Relaxed surfaces of Fe13Co2 (C2/m)

Miller indices refer to the conventional cell with roughly a = 12.1 Å, b = 4.0 Å, c = 7.4 Å, beta = 105.8°. A slab's termination, or an adsorbate's site, needn't be the most stable one. Unless it was free, the lattice is the bulk crystal's, which may come from another functional.

A (010) slab with Cl added as an adsorbate (1 Cl, 10 Co and 65 Fe atoms, net moment 188.6 μB), relaxed in RPBE with the first 45 atoms held:
76
Lattice="7.4787 0 0 3.3202 11.7381 0 0 0 22.2703" pbc="T T F"
Fe 0 0 5.826
Fe 4.729 0.793 5.819
Fe 1.953 1.559 5.794
Fe 3.853 3.139 5.829
Fe 8.573 3.898 5.833
Fe 5.833 4.676 5.824
Fe 3.04 5.479 5.798
Fe 7.759 6.259 5.798
Fe 4.966 7.062 5.824
Fe 2.226 7.84 5.833
Fe 6.946 8.599 5.829
Fe 8.846 10.179 5.794
Fe 6.07 10.945 5.819
Co 6.651 2.342 5.903
Co 4.148 9.396 5.903
Fe 6.09 0.376 7.842
Fe 3.318 1.185 7.839
Fe 0.56 1.961 7.848
Fe 5.273 2.736 7.848
Co 2.491 3.521 7.841
Fe 7.199 4.318 7.843
Fe 4.421 5.081 7.837
Fe 1.66 5.869 7.837
Fe 6.378 6.658 7.837
Fe 3.6 7.42 7.843
Co 8.308 8.217 7.841
Fe 5.526 9.002 7.848
Fe 10.239 9.777 7.848
Fe 7.481 10.553 7.839
Fe 4.709 11.362 7.842
Fe 0 0 9.885
Fe 4.715 0.791 9.885
Fe 1.947 1.558 9.885
Co 6.649 2.348 9.885
Fe 3.856 3.139 9.885
Fe 1.106 3.907 9.885
Fe 5.82 4.685 9.885
Fe 3.044 5.486 9.885
Fe 7.755 6.252 9.885
Fe 4.978 7.053 9.885
Fe 2.214 7.831 9.885
Fe 6.943 8.599 9.885
Co 4.15 9.39 9.885
Fe 8.852 10.18 9.885
Fe 6.084 10.947 9.885
Fe 6.091 0.374 11.927
Fe 3.318 1.183 11.931
Fe 0.56 1.964 11.923
Fe 5.276 2.735 11.912
Co 2.486 3.524 11.936
Fe 7.205 4.319 11.933
Fe 4.415 5.084 11.928
Fe 6.384 6.656 11.928
Fe 3.595 7.419 11.932
Co 8.312 8.215 11.935
Fe 5.524 9.004 11.913
Fe 10.24 9.776 11.921
Fe 7.481 10.554 11.931
Fe 4.708 11.364 11.928
Fe 1.66 5.869 11.954
Fe 0 0 13.949
Co 6.648 2.34 13.857
Fe 3.863 3.102 13.917
Fe 5.805 4.669 13.928
Fe 4.992 7.071 13.931
Fe 6.938 8.634 13.922
Co 4.15 9.399 13.857
Fe 4.735 0.779 13.957
Fe 1.941 1.561 13.968
Fe 8.558 3.887 13.974
Fe 3.123 5.448 14.003
Fe 7.676 6.289 14.002
Fe 2.241 7.853 13.961
Fe 8.859 10.176 13.969
Fe 6.065 10.958 13.957
Cl 9.107 5.768 15.806

A (010) slab with Cl added as an adsorbate (1 Cl, 10 Co and 65 Fe atoms, net moment 188.6 μB), relaxed in RPBE with the first 45 atoms held:
76
Lattice="7.4787 0 0 3.3202 11.7381 0 0 0 22.2703" pbc="T T F"
Fe 0 0 5.826
Fe 4.729 0.793 5.819
Fe 1.953 1.559 5.794
Fe 3.853 3.139 5.829
Fe 8.573 3.898 5.833
Fe 5.833 4.676 5.824
Fe 3.04 5.479 5.798
Fe 7.759 6.259 5.798
Fe 4.966 7.062 5.824
Fe 2.226 7.84 5.833
Fe 6.946 8.599 5.829
Fe 8.846 10.179 5.794
Fe 6.07 10.945 5.819
Co 6.651 2.342 5.903
Co 4.148 9.396 5.903
Fe 6.09 0.376 7.842
Fe 3.318 1.185 7.839
Fe 0.56 1.961 7.848
Fe 5.273 2.736 7.848
Co 2.491 3.521 7.841
Fe 7.199 4.318 7.843
Fe 4.421 5.081 7.837
Fe 1.66 5.869 7.837
Fe 6.378 6.658 7.837
Fe 3.6 7.42 7.843
Co 8.308 8.217 7.841
Fe 5.526 9.002 7.848
Fe 10.239 9.777 7.848
Fe 7.481 10.553 7.839
Fe 4.709 11.362 7.842
Fe 0 0 9.885
Fe 4.715 0.791 9.885
Fe 1.947 1.558 9.885
Co 6.649 2.348 9.885
Fe 3.856 3.139 9.885
Fe 1.106 3.907 9.885
Fe 5.82 4.685 9.885
Fe 3.044 5.486 9.885
Fe 7.755 6.252 9.885
Fe 4.978 7.053 9.885
Fe 2.214 7.831 9.885
Fe 6.943 8.599 9.885
Co 4.15 9.39 9.885
Fe 8.852 10.18 9.885
Fe 6.084 10.947 9.885
Fe 6.093 0.376 11.919
Fe 3.313 1.188 11.937
Fe 0.565 1.962 11.926
Fe 5.266 2.739 11.918
Co 2.492 3.52 11.947
Fe 7.204 4.317 11.922
Fe 4.415 5.08 11.936
Fe 1.665 5.866 11.939
Fe 6.376 6.659 11.927
Fe 3.599 7.419 11.928
Co 8.308 8.218 11.926
Fe 5.525 9.004 11.921
Fe 10.241 9.776 11.921
Fe 7.483 10.552 11.931
Fe 4.709 11.366 11.93
Co 6.63 2.333 13.844
Fe 0 -0.001 13.937
Fe 4.739 0.759 13.934
Fe 5.854 4.693 13.927
Fe 4.968 7.07 13.941
Fe 2.233 7.839 13.929
Fe 6.947 8.611 13.945
Co 4.148 9.397 13.868
Fe 6.064 10.946 13.942
Fe 1.948 1.552 14.013
Fe 3.941 3.112 13.973
Fe 8.497 3.921 13.963
Fe 3.055 5.49 13.996
Fe 7.754 6.288 13.956
Fe 8.85 10.166 13.981
Cl 2.463 3.428 15.799

A (010) slab with Cl added as an adsorbate (1 Cl, 10 Co and 65 Fe atoms, net moment 188.8 μB), relaxed in RPBE with the first 45 atoms held:
76
Lattice="7.4787 0 0 3.3202 11.7381 0 0 0 22.2703" pbc="T T F"
Fe 0 0 5.826
Fe 4.729 0.793 5.819
Fe 1.953 1.559 5.794
Fe 3.853 3.139 5.829
Fe 8.573 3.898 5.833
Fe 5.833 4.676 5.824
Fe 3.04 5.479 5.798
Fe 7.759 6.259 5.798
Fe 4.966 7.062 5.824
Fe 2.226 7.84 5.833
Fe 6.946 8.599 5.829
Fe 8.846 10.179 5.794
Fe 6.07 10.945 5.819
Co 6.651 2.342 5.903
Co 4.148 9.396 5.903
Fe 6.09 0.376 7.842
Fe 3.318 1.185 7.839
Fe 0.56 1.961 7.848
Fe 5.273 2.736 7.848
Co 2.491 3.521 7.841
Fe 7.199 4.318 7.843
Fe 4.421 5.081 7.837
Fe 1.66 5.869 7.837
Fe 6.378 6.658 7.837
Fe 3.6 7.42 7.843
Co 8.308 8.217 7.841
Fe 5.526 9.002 7.848
Fe 10.239 9.777 7.848
Fe 7.481 10.553 7.839
Fe 4.709 11.362 7.842
Fe 0 0 9.885
Fe 4.715 0.791 9.885
Fe 1.947 1.558 9.885
Co 6.649 2.348 9.885
Fe 3.856 3.139 9.885
Fe 1.106 3.907 9.885
Fe 5.82 4.685 9.885
Fe 3.044 5.486 9.885
Fe 7.755 6.252 9.885
Fe 4.978 7.053 9.885
Fe 2.214 7.831 9.885
Fe 6.943 8.599 9.885
Co 4.15 9.39 9.885
Fe 8.852 10.18 9.885
Fe 6.084 10.947 9.885
Fe 6.096 0.374 11.924
Fe 3.312 1.189 11.934
Fe 0.567 1.961 11.926
Fe 5.272 2.738 11.914
Co 2.493 3.52 11.931
Fe 7.2 4.32 11.923
Fe 4.42 5.083 11.933
Fe 1.661 5.87 11.932
Fe 6.38 6.657 11.93
Fe 3.6 7.422 11.927
Co 8.31 8.216 11.922
Fe 5.523 9.005 11.928
Fe 10.243 9.778 11.928
Fe 7.474 10.557 11.928
Fe 4.71 11.364 11.953
Co 6.649 2.375 13.846
Fe 4.75 0.806 13.926
Fe 3.859 3.149 13.936
Fe 8.582 3.903 13.925
Fe 5.839 4.687 13.95
Fe 4.97 7.054 13.94
Fe 2.219 7.834 13.934
Fe 6.952 8.575 13.928
Co 4.135 9.358 13.879
Fe 7.407 0.031 13.978
Fe 1.965 1.571 14.019
Fe 3.04 5.484 13.977
Fe 7.759 6.251 13.977
Fe 8.825 10.173 13.962
Fe 6.15 10.928 13.989
Cl 4.768 11.622 15.815

A (010) slab (10 Co and 65 Fe atoms, net moment 189 μB), relaxed in RPBE with the first 45 atoms held:
75
Lattice="7.4787 0 0 3.3202 11.7381 0 0 0 22.2703" pbc="T T F"
Fe 0 0 5.826
Fe 4.729 0.793 5.819
Fe 1.953 1.559 5.794
Fe 3.853 3.139 5.829
Fe 8.573 3.898 5.833
Fe 5.833 4.676 5.824
Fe 3.04 5.479 5.798
Fe 7.759 6.259 5.798
Fe 4.966 7.062 5.824
Fe 2.226 7.84 5.833
Fe 6.946 8.599 5.829
Fe 8.846 10.179 5.794
Fe 6.07 10.945 5.819
Co 6.651 2.342 5.903
Co 4.148 9.396 5.903
Fe 6.09 0.376 7.842
Fe 3.318 1.185 7.839
Fe 0.56 1.961 7.848
Fe 5.273 2.736 7.848
Co 2.491 3.521 7.841
Fe 7.199 4.318 7.843
Fe 4.421 5.081 7.837
Fe 1.66 5.869 7.837
Fe 6.378 6.658 7.837
Fe 3.6 7.42 7.843
Co 8.308 8.217 7.841
Fe 5.526 9.002 7.848
Fe 10.239 9.777 7.848
Fe 7.481 10.553 7.839
Fe 4.709 11.362 7.842
Fe 0 0 9.885
Fe 4.715 0.791 9.885
Fe 1.947 1.558 9.885
Co 6.649 2.348 9.885
Fe 3.856 3.139 9.885
Fe 1.106 3.907 9.885
Fe 5.82 4.685 9.885
Fe 3.044 5.486 9.885
Fe 7.755 6.252 9.885
Fe 4.978 7.053 9.885
Fe 2.214 7.831 9.885
Fe 6.943 8.599 9.885
Co 4.15 9.39 9.885
Fe 8.852 10.18 9.885
Fe 6.084 10.947 9.885
Fe 6.09 0.377 11.929
Fe 3.317 1.186 11.933
Fe 0.561 1.961 11.923
Fe 5.273 2.737 11.921
Co 2.491 3.522 11.93
Fe 7.2 4.317 11.928
Fe 4.42 5.082 11.934
Fe 1.66 5.87 11.937
Fe 6.379 6.656 11.935
Fe 3.599 7.421 11.928
Co 8.308 8.217 11.93
Fe 5.526 9.001 11.922
Fe 10.239 9.778 11.923
Fe 7.482 10.553 11.933
Fe 4.709 11.361 11.929
Fe 0 0 13.945
Co 6.651 2.342 13.865
Fe 3.854 3.136 13.941
Fe 8.574 3.899 13.939
Fe 5.832 4.674 13.946
Fe 4.967 7.065 13.946
Fe 2.225 7.839 13.938
Fe 6.945 8.602 13.941
Co 4.148 9.396 13.865
Fe 4.73 0.791 13.953
Fe 1.95 1.561 13.979
Fe 3.044 5.477 13.976
Fe 7.755 6.262 13.976
Fe 8.849 10.178 13.979
Fe 6.069 10.947 13.953

A (010) slab with H added as an adsorbate (8 Co, 52 Fe and 1 H atoms, net moment 152.1 μB), relaxed in RPBE with the first 30 atoms held:
61
Lattice="7.4787 0 0 3.3202 11.7381 0 0 0 20.2378" pbc="T T F"
Fe 0 0 5.835
Fe 4.731 0.792 5.828
Fe 1.952 1.559 5.805
Fe 3.857 3.136 5.837
Fe 8.573 3.897 5.839
Fe 5.834 4.675 5.828
Fe 3.04 5.478 5.803
Fe 7.759 6.26 5.803
Fe 4.965 7.063 5.828
Fe 2.226 7.841 5.839
Fe 6.942 8.602 5.837
Fe 8.847 10.179 5.805
Fe 6.068 10.946 5.828
Co 6.65 2.342 5.91
Co 4.149 9.397 5.91
Fe 6.091 0.378 7.849
Fe 3.318 1.185 7.842
Fe 0.561 1.96 7.847
Fe 5.272 2.735 7.846
Co 2.49 3.521 7.844
Fe 7.197 4.316 7.841
Fe 4.422 5.08 7.833
Fe 1.66 5.869 7.832
Fe 6.377 6.658 7.833
Fe 3.602 7.422 7.841
Co 8.309 8.217 7.844
Fe 5.527 9.003 7.846
Fe 10.238 9.778 7.847
Fe 7.481 10.553 7.842
Fe 4.708 11.36 7.849
Fe 0.001 0 9.904
Fe 4.717 0.785 9.905
Fe 1.941 1.552 9.9
Co 6.649 2.347 9.896
Fe 3.865 3.133 9.891
Fe 8.577 3.909 9.892
Fe 5.821 4.684 9.896
Fe 3.048 5.492 9.89
Fe 7.749 6.249 9.888
Fe 4.978 7.054 9.899
Fe 2.221 7.829 9.895
Fe 6.928 8.606 9.9
Co 4.151 9.388 9.887
Fe 8.861 10.18 9.906
Fe 6.083 10.95 9.902
Co 2.488 3.528 11.83
Co 8.307 8.212 11.829
Fe 6.098 0.392 11.937
Fe 3.303 1.191 11.908
Fe 0.57 1.969 11.898
Fe 5.282 2.729 11.899
Fe 7.181 4.307 11.934
Fe 4.413 5.072 11.909
Fe 9.13 5.867 11.902
Fe 6.393 6.66 11.911
Fe 3.605 7.407 11.931
Fe 5.52 9.009 11.924
Fe 10.237 9.767 11.918
Fe 7.504 10.544 11.914
Fe 4.701 11.342 11.928
H 4.285 9.893 12.906

A (010) slab with H added as an adsorbate (8 Co, 52 Fe and 1 H atoms, net moment 152.2 μB), relaxed in RPBE with the first 30 atoms held:
61
Lattice="7.4787 0 0 3.3202 11.7381 0 0 0 20.2378" pbc="T T F"
Fe 0 0 5.835
Fe 4.731 0.792 5.828
Fe 1.952 1.559 5.805
Fe 3.857 3.136 5.837
Fe 8.573 3.897 5.839
Fe 5.834 4.675 5.828
Fe 3.04 5.478 5.803
Fe 7.759 6.26 5.803
Fe 4.965 7.063 5.828
Fe 2.226 7.841 5.839
Fe 6.942 8.602 5.837
Fe 8.847 10.179 5.805
Fe 6.068 10.946 5.828
Co 6.65 2.342 5.91
Co 4.149 9.397 5.91
Fe 6.091 0.378 7.849
Fe 3.318 1.185 7.842
Fe 0.561 1.96 7.847
Fe 5.272 2.735 7.846
Co 2.49 3.521 7.844
Fe 7.197 4.316 7.841
Fe 4.422 5.08 7.833
Fe 1.66 5.869 7.832
Fe 6.377 6.658 7.833
Fe 3.602 7.422 7.841
Co 8.309 8.217 7.844
Fe 5.527 9.003 7.846
Fe 10.238 9.778 7.847
Fe 7.481 10.553 7.842
Fe 4.708 11.36 7.849
Fe 0 0 9.906
Fe 4.718 0.791 9.904
Fe 1.94 1.554 9.897
Co 6.649 2.349 9.896
Fe 3.866 3.137 9.894
Fe 8.577 3.909 9.887
Fe 5.82 4.683 9.895
Fe 3.044 5.497 9.896
Fe 7.751 6.25 9.883
Fe 4.982 7.052 9.904
Fe 2.223 7.831 9.893
Fe 6.931 8.605 9.893
Co 4.153 9.388 9.895
Fe 8.857 10.186 9.898
Fe 6.083 10.949 9.903
Co 2.484 3.524 11.825
Co 8.318 8.239 11.823
Fe 6.1 0.391 11.938
Fe 3.303 1.197 11.908
Fe 0.561 1.97 11.898
Fe 5.285 2.731 11.9
Fe 7.19 4.311 11.929
Fe 4.397 5.078 11.915
Fe 9.133 5.868 11.922
Fe 6.392 6.649 11.928
Fe 3.61 7.426 11.935
Fe 5.523 8.999 11.903
Fe 2.764 9.77 11.899
Fe 7.488 10.555 11.912
Fe 4.709 11.346 11.934
H 7.607 5.734 12.909

A (010) slab with H added as an adsorbate (8 Co, 52 Fe and 1 H atoms, net moment 152.2 μB), relaxed in RPBE with the first 30 atoms held:
61
Lattice="7.4787 0 0 3.3202 11.7381 0 0 0 20.2378" pbc="T T F"
Fe 0 0 5.835
Fe 4.731 0.792 5.828
Fe 1.952 1.559 5.805
Fe 3.857 3.136 5.837
Fe 8.573 3.897 5.839
Fe 5.834 4.675 5.828
Fe 3.04 5.478 5.803
Fe 7.759 6.26 5.803
Fe 4.965 7.063 5.828
Fe 2.226 7.841 5.839
Fe 6.942 8.602 5.837
Fe 8.847 10.179 5.805
Fe 6.068 10.946 5.828
Co 6.65 2.342 5.91
Co 4.149 9.397 5.91
Fe 6.091 0.378 7.849
Fe 3.318 1.185 7.842
Fe 0.561 1.96 7.847
Fe 5.272 2.735 7.846
Co 2.49 3.521 7.844
Fe 7.197 4.316 7.841
Fe 4.422 5.08 7.833
Fe 1.66 5.869 7.832
Fe 6.377 6.658 7.833
Fe 3.602 7.422 7.841
Co 8.309 8.217 7.844
Fe 5.527 9.003 7.846
Fe 10.238 9.778 7.847
Fe 7.481 10.553 7.842
Fe 4.708 11.36 7.849
Fe 4.713 0.789 9.91
Fe 1.942 1.553 9.892
Co 6.652 2.344 9.899
Fe 3.867 3.137 9.894
Fe 8.581 3.912 9.892
Fe 5.821 4.682 9.895
Fe 3.047 5.487 9.893
Fe 7.751 6.245 9.888
Fe 4.977 7.052 9.896
Fe 2.222 7.828 9.89
Fe 6.932 8.604 9.891
Co 4.15 9.388 9.895
Fe 8.856 10.187 9.897
Fe 6.081 10.947 9.905
Fe 3.321 11.737 9.908
Co 8.31 8.21 11.826
Fe 6.096 0.394 11.936
Fe 3.311 1.189 11.917
Fe 0.566 1.966 11.909
Fe 5.29 2.732 11.903
Co 2.491 3.531 11.853
Fe 7.187 4.31 11.932
Fe 4.412 5.075 11.907
Fe 9.138 5.87 11.899
Fe 6.395 6.658 11.911
Fe 3.611 7.427 11.938
Fe 5.521 8.996 11.902
Fe 10.225 9.763 11.898
Fe 7.49 10.546 11.908
Fe 4.698 11.327 11.936
H 2.113 2.175 12.87

A (010) slab (8 Co and 52 Fe atoms, net moment 152.5 μB), relaxed in RPBE with the first 30 atoms held:
60
Lattice="7.4787 0 0 3.3202 11.7381 0 0 0 20.2378" pbc="T T F"
Fe 0 0 5.835
Fe 4.731 0.792 5.828
Fe 1.952 1.559 5.805
Fe 3.857 3.136 5.837
Fe 8.573 3.897 5.839
Fe 5.834 4.675 5.828
Fe 3.04 5.478 5.803
Fe 7.759 6.26 5.803
Fe 4.965 7.063 5.828
Fe 2.226 7.841 5.839
Fe 6.942 8.602 5.837
Fe 8.847 10.179 5.805
Fe 6.068 10.946 5.828
Co 6.65 2.342 5.91
Co 4.149 9.397 5.91
Fe 6.091 0.378 7.849
Fe 3.318 1.185 7.842
Fe 0.561 1.96 7.847
Fe 5.272 2.735 7.846
Co 2.49 3.521 7.844
Fe 7.197 4.316 7.841
Fe 4.422 5.08 7.833
Fe 1.66 5.869 7.832
Fe 6.377 6.658 7.833
Fe 3.602 7.422 7.841
Co 8.309 8.217 7.844
Fe 5.527 9.003 7.846
Fe 10.238 9.778 7.847
Fe 7.481 10.553 7.842
Fe 4.708 11.36 7.849
Fe 0 0 9.907
Fe 4.717 0.789 9.905
Fe 1.942 1.553 9.897
Co 6.648 2.348 9.895
Fe 3.867 3.133 9.892
Fe 8.578 3.909 9.891
Fe 5.821 4.684 9.897
Fe 3.048 5.491 9.889
Fe 7.751 6.246 9.889
Fe 4.978 7.054 9.897
Fe 2.221 7.828 9.891
Fe 6.932 8.604 9.892
Co 4.15 9.39 9.895
Fe 8.857 10.185 9.898
Fe 6.081 10.949 9.904
Co 2.488 3.527 11.827
Co 8.31 8.21 11.827
Fe 6.098 0.391 11.936
Fe 3.305 1.193 11.91
Fe 0.566 1.971 11.899
Fe 5.281 2.733 11.902
Fe 7.187 4.308 11.934
Fe 4.407 5.078 11.911
Fe 1.66 5.868 11.903
Fe 6.391 6.659 11.91
Fe 3.611 7.428 11.934
Fe 5.518 9.003 11.902
Fe 10.233 9.766 11.899
Fe 7.493 10.544 11.91
Fe 4.701 11.346 11.936

A (010) slab with H added as an adsorbate (10 Co, 65 Fe and 1 H atoms, net moment 188.5 μB), relaxed in RPBE with the first 45 atoms held:
76
Lattice="7.4787 0 0 3.3202 11.7381 0 0 0 22.2703" pbc="T T F"
Fe 0 0 5.826
Fe 4.729 0.793 5.819
Fe 1.953 1.559 5.794
Fe 3.853 3.139 5.829
Fe 8.573 3.898 5.833
Fe 5.833 4.676 5.824
Fe 3.04 5.479 5.798
Fe 7.759 6.259 5.798
Fe 4.966 7.062 5.824
Fe 2.226 7.84 5.833
Fe 6.946 8.599 5.829
Fe 8.846 10.179 5.794
Fe 6.07 10.945 5.819
Co 6.651 2.342 5.903
Co 4.148 9.396 5.903
Fe 6.09 0.376 7.842
Fe 3.318 1.185 7.839
Fe 0.56 1.961 7.848
Fe 5.273 2.736 7.848
Co 2.491 3.521 7.841
Fe 7.199 4.318 7.843
Fe 4.421 5.081 7.837
Fe 1.66 5.869 7.837
Fe 6.378 6.658 7.837
Fe 3.6 7.42 7.843
Co 8.308 8.217 7.841
Fe 5.526 9.002 7.848
Fe 10.239 9.777 7.848
Fe 7.481 10.553 7.839
Fe 4.709 11.362 7.842
Fe 0 0 9.885
Fe 4.715 0.791 9.885
Fe 1.947 1.558 9.885
Co 6.649 2.348 9.885
Fe 3.856 3.139 9.885
Fe 1.106 3.907 9.885
Fe 5.82 4.685 9.885
Fe 3.044 5.486 9.885
Fe 7.755 6.252 9.885
Fe 4.978 7.053 9.885
Fe 2.214 7.831 9.885
Fe 6.943 8.599 9.885
Co 4.15 9.39 9.885
Fe 8.852 10.18 9.885
Fe 6.084 10.947 9.885
Fe 6.089 0.378 11.928
Fe 3.318 1.186 11.935
Fe 0.56 1.961 11.926
Fe 5.268 2.738 11.93
Co 2.492 3.519 11.92
Fe 7.203 4.313 11.936
Fe 4.422 5.081 11.932
Fe 1.661 5.869 11.932
Fe 6.379 6.654 11.935
Fe 3.599 7.419 11.93
Co 8.309 8.215 11.931
Fe 5.525 9.001 11.922
Fe 10.239 9.777 11.924
Fe 7.481 10.552 11.932
Fe 4.709 11.363 11.93
Co 6.647 2.344 13.866
Fe 4.964 7.06 13.944
Fe 2.231 7.837 13.937
Fe 6.947 8.595 13.941
Co 4.148 9.396 13.867
Fe 10.79 11.737 13.945
Fe 4.732 0.793 13.952
Fe 1.945 1.538 13.975
Fe 3.856 3.141 13.96
Fe 8.577 3.898 13.955
Fe 5.843 4.675 13.952
Fe 3.042 5.475 13.964
Fe 7.759 6.259 13.976
Fe 8.84 10.177 13.981
Fe 6.075 10.939 13.952
H 2.626 4.034 14.938

A (010) slab with H added as an adsorbate (10 Co, 65 Fe and 1 H atoms, net moment 188.6 μB), relaxed in RPBE with the first 45 atoms held:
76
Lattice="7.4787 0 0 3.3202 11.7381 0 0 0 22.2703" pbc="T T F"
Fe 0 0 5.826
Fe 4.729 0.793 5.819
Fe 1.953 1.559 5.794
Fe 3.853 3.139 5.829
Fe 8.573 3.898 5.833
Fe 5.833 4.676 5.824
Fe 3.04 5.479 5.798
Fe 7.759 6.259 5.798
Fe 4.966 7.062 5.824
Fe 2.226 7.84 5.833
Fe 6.946 8.599 5.829
Fe 8.846 10.179 5.794
Fe 6.07 10.945 5.819
Co 6.651 2.342 5.903
Co 4.148 9.396 5.903
Fe 6.09 0.376 7.842
Fe 3.318 1.185 7.839
Fe 0.56 1.961 7.848
Fe 5.273 2.736 7.848
Co 2.491 3.521 7.841
Fe 7.199 4.318 7.843
Fe 4.421 5.081 7.837
Fe 1.66 5.869 7.837
Fe 6.378 6.658 7.837
Fe 3.6 7.42 7.843
Co 8.308 8.217 7.841
Fe 5.526 9.002 7.848
Fe 10.239 9.777 7.848
Fe 7.481 10.553 7.839
Fe 4.709 11.362 7.842
Fe 0 0 9.885
Fe 4.715 0.791 9.885
Fe 1.947 1.558 9.885
Co 6.649 2.348 9.885
Fe 3.856 3.139 9.885
Fe 1.106 3.907 9.885
Fe 5.82 4.685 9.885
Fe 3.044 5.486 9.885
Fe 7.755 6.252 9.885
Fe 4.978 7.053 9.885
Fe 2.214 7.831 9.885
Fe 6.943 8.599 9.885
Co 4.15 9.39 9.885
Fe 8.852 10.18 9.885
Fe 6.084 10.947 9.885
Fe 6.09 0.379 11.922
Fe 3.322 1.183 11.941
Fe 0.561 1.963 11.924
Fe 5.272 2.737 11.923
Co 2.494 3.52 11.93
Fe 7.199 4.318 11.929
Fe 4.421 5.081 11.933
Fe 1.661 5.868 11.935
Fe 6.379 6.659 11.934
Fe 3.598 7.422 11.928
Co 8.308 8.217 11.931
Fe 5.525 9.005 11.924
Fe 10.239 9.777 11.919
Fe 7.481 10.552 11.932
Fe 4.705 11.367 11.937
Co 6.658 2.371 13.86
Fe 3.86 3.131 13.942
Fe 1.105 3.901 13.937
Fe 5.826 4.686 13.949
Fe 4.963 7.066 13.945
Fe 2.221 7.838 13.935
Fe 6.948 8.598 13.94
Co 4.143 9.392 13.863
Fe 4.73 0.779 13.969
Fe 1.951 1.556 13.981
Fe 3.05 5.477 13.974
Fe 7.76 6.258 13.976
Fe 8.85 10.178 13.972
Fe 6.057 10.944 13.957
Fe 10.792 11.737 13.963
H 9.265 11.602 14.949

A (010) slab with H added as an adsorbate (10 Co, 65 Fe and 1 H atoms, net moment 188.6 μB), relaxed in RPBE with the first 45 atoms held:
76
Lattice="7.4787 0 0 3.3202 11.7381 0 0 0 22.2703" pbc="T T F"
Fe 0 0 5.826
Fe 4.729 0.793 5.819
Fe 1.953 1.559 5.794
Fe 3.853 3.139 5.829
Fe 8.573 3.898 5.833
Fe 5.833 4.676 5.824
Fe 3.04 5.479 5.798
Fe 7.759 6.259 5.798
Fe 4.966 7.062 5.824
Fe 2.226 7.84 5.833
Fe 6.946 8.599 5.829
Fe 8.846 10.179 5.794
Fe 6.07 10.945 5.819
Co 6.651 2.342 5.903
Co 4.148 9.396 5.903
Fe 6.09 0.376 7.842
Fe 3.318 1.185 7.839
Fe 0.56 1.961 7.848
Fe 5.273 2.736 7.848
Co 2.491 3.521 7.841
Fe 7.199 4.318 7.843
Fe 4.421 5.081 7.837
Fe 1.66 5.869 7.837
Fe 6.378 6.658 7.837
Fe 3.6 7.42 7.843
Co 8.308 8.217 7.841
Fe 5.526 9.002 7.848
Fe 10.239 9.777 7.848
Fe 7.481 10.553 7.839
Fe 4.709 11.362 7.842
Fe 0 0 9.885
Fe 4.715 0.791 9.885
Fe 1.947 1.558 9.885
Co 6.649 2.348 9.885
Fe 3.856 3.139 9.885
Fe 1.106 3.907 9.885
Fe 5.82 4.685 9.885
Fe 3.044 5.486 9.885
Fe 7.755 6.252 9.885
Fe 4.978 7.053 9.885
Fe 2.214 7.831 9.885
Fe 6.943 8.599 9.885
Co 4.15 9.39 9.885
Fe 8.852 10.18 9.885
Fe 6.084 10.947 9.885
Fe 6.09 0.375 11.929
Fe 3.317 1.184 11.933
Fe 0.56 1.96 11.922
Fe 5.273 2.735 11.922
Co 2.491 3.52 11.93
Fe 7.197 4.319 11.928
Fe 4.419 5.079 11.935
Fe 1.66 5.868 11.936
Fe 6.374 6.658 11.94
Fe 3.6 7.42 11.922
Co 8.312 8.213 11.934
Fe 5.527 9.005 11.923
Fe 10.241 9.78 11.924
Fe 7.483 10.55 11.931
Fe 4.708 11.358 11.933
Fe 0 0.001 13.942
Co 6.649 2.342 13.864
Fe 3.857 3.129 13.943
Fe 8.565 3.896 13.936
Fe 5.829 4.679 13.944
Fe 2.227 7.834 13.947
Fe 6.954 8.599 13.944
Co 4.152 9.401 13.889
Fe 6.074 10.943 13.949
Fe 4.733 0.79 13.954
Fe 1.951 1.558 13.982
Fe 3.037 5.459 13.973
Fe 7.756 6.263 13.973
Fe 4.97 7.058 13.952
Fe 8.847 10.179 13.978
H 3.774 8.044 14.903

A (010) slab with CH3 added as an adsorbate (1 C, 10 Co, 65 Fe and 3 H atoms, net moment 188.3 μB), relaxed in RPBE with the first 45 atoms held:
79
Lattice="7.4787 0 0 3.3202 11.7381 0 0 0 22.2703" pbc="T T F"
Fe 0 0 5.826
Fe 4.729 0.793 5.819
Fe 1.953 1.559 5.794
Fe 3.853 3.139 5.829
Fe 8.573 3.898 5.833
Fe 5.833 4.676 5.824
Fe 3.04 5.479 5.798
Fe 7.759 6.259 5.798
Fe 4.966 7.062 5.824
Fe 2.226 7.84 5.833
Fe 6.946 8.599 5.829
Fe 8.846 10.179 5.794
Fe 6.07 10.945 5.819
Co 6.651 2.342 5.903
Co 4.148 9.396 5.903
Fe 6.09 0.376 7.842
Fe 3.318 1.185 7.839
Fe 0.56 1.961 7.848
Fe 5.273 2.736 7.848
Co 2.491 3.521 7.841
Fe 7.199 4.318 7.843
Fe 4.421 5.081 7.837
Fe 1.66 5.869 7.837
Fe 6.378 6.658 7.837
Fe 3.6 7.42 7.843
Co 8.308 8.217 7.841
Fe 5.526 9.002 7.848
Fe 10.239 9.777 7.848
Fe 7.481 10.553 7.839
Fe 4.709 11.362 7.842
Fe 0 0 9.885
Fe 4.715 0.791 9.885
Fe 1.947 1.558 9.885
Co 6.649 2.348 9.885
Fe 3.856 3.139 9.885
Fe 1.106 3.907 9.885
Fe 5.82 4.685 9.885
Fe 3.044 5.486 9.885
Fe 7.755 6.252 9.885
Fe 4.978 7.053 9.885
Fe 2.214 7.831 9.885
Fe 6.943 8.599 9.885
Co 4.15 9.39 9.885
Fe 8.852 10.18 9.885
Fe 6.084 10.947 9.885
Fe 6.091 0.377 11.926
Fe 3.319 1.185 11.932
Fe 0.561 1.961 11.923
Fe 5.272 2.736 11.92
Co 2.491 3.523 11.931
Fe 7.199 4.32 11.922
Fe 4.416 5.082 11.932
Fe 1.663 5.869 11.932
Fe 6.368 6.662 11.941
Fe 3.601 7.419 11.934
Co 8.317 8.212 11.94
Fe 5.528 9.001 11.92
Fe 10.238 9.776 11.921
Fe 7.485 10.55 11.931
Fe 4.711 11.364 11.927
Co 4.164 9.441 13.844
Fe 7.474 0.012 13.943
Co 6.646 2.345 13.866
Fe 3.849 3.134 13.935
Fe 8.573 3.897 13.927
Fe 5.834 4.665 13.927
Fe 6.947 8.595 13.937
Fe 4.738 0.792 13.952
Fe 1.954 1.557 13.983
Fe 3.041 5.484 13.993
Fe 7.742 6.253 13.957
Fe 4.962 7.047 13.981
Fe 2.235 7.822 13.972
Fe 8.858 10.172 13.971
Fe 6.088 10.95 13.952
C 3.439 6.846 15.655
H 4.441 7.144 16.047
H 2.746 7.626 16.049
H 3.174 5.911 16.189
